Relaxed crystal structures

CaRhP (Pnma), relaxed in PBE:
{"group": "Pnma", "cell": {"a": 6.858, "b": 4.106, "c": 7.524}, "sites": [["Ca", "4c", 0.0128, 0.25, 0.1829], ["Rh", "4c", 0.1406, 0.25, 0.559], ["P", "4c", 0.2939, 0.25, 0.8947]]}

NbCrP (Pnma), relaxed in PBE:
{"group": "Pnma", "cell": {"a": 6.267, "b": 3.534, "c": 7.384}, "sites": [["Nb", "4c", 0.031, 0.25, 0.1725], ["Cr", "4c", 0.1426, 0.25, 0.5594], ["P", "4c", 0.2698, 0.25, 0.8683]]}

TiTcP (Pnma), relaxed in PBE:
{"group": "Pnma", "cell": {"a": 6.066, "b": 3.837, "c": 7.319}, "sites": [["Ti", "4c", 0.0296, 0.25, 0.1748], ["Tc", "4c", 0.1589, 0.25, 0.5551], ["P", "4c", 0.2728, 0.25, 0.8676]]}

HfTcP (Pnma), relaxed in PBE:
{"group": "Pnma", "cell": {"a": 6.289, "b": 3.939, "c": 7.5}, "sites": [["Hf", "4c", 0.0259, 0.25, 0.1772], ["Tc", "4c", 0.1556, 0.25, 0.5574], ["P", "4c", 0.2791, 0.25, 0.8705]]}

TiFeP (Pnma), relaxed in PBE:
{"group": "Pnma", "cell": {"a": 5.994, "b": 3.616, "c": 6.794}, "sites": [["Ti", "4c", 0.0208, 0.25, 0.1818], ["Fe", "4c", 0.1487, 0.25, 0.5609], ["P", "4c", 0.2757, 0.25, 0.8791]]}
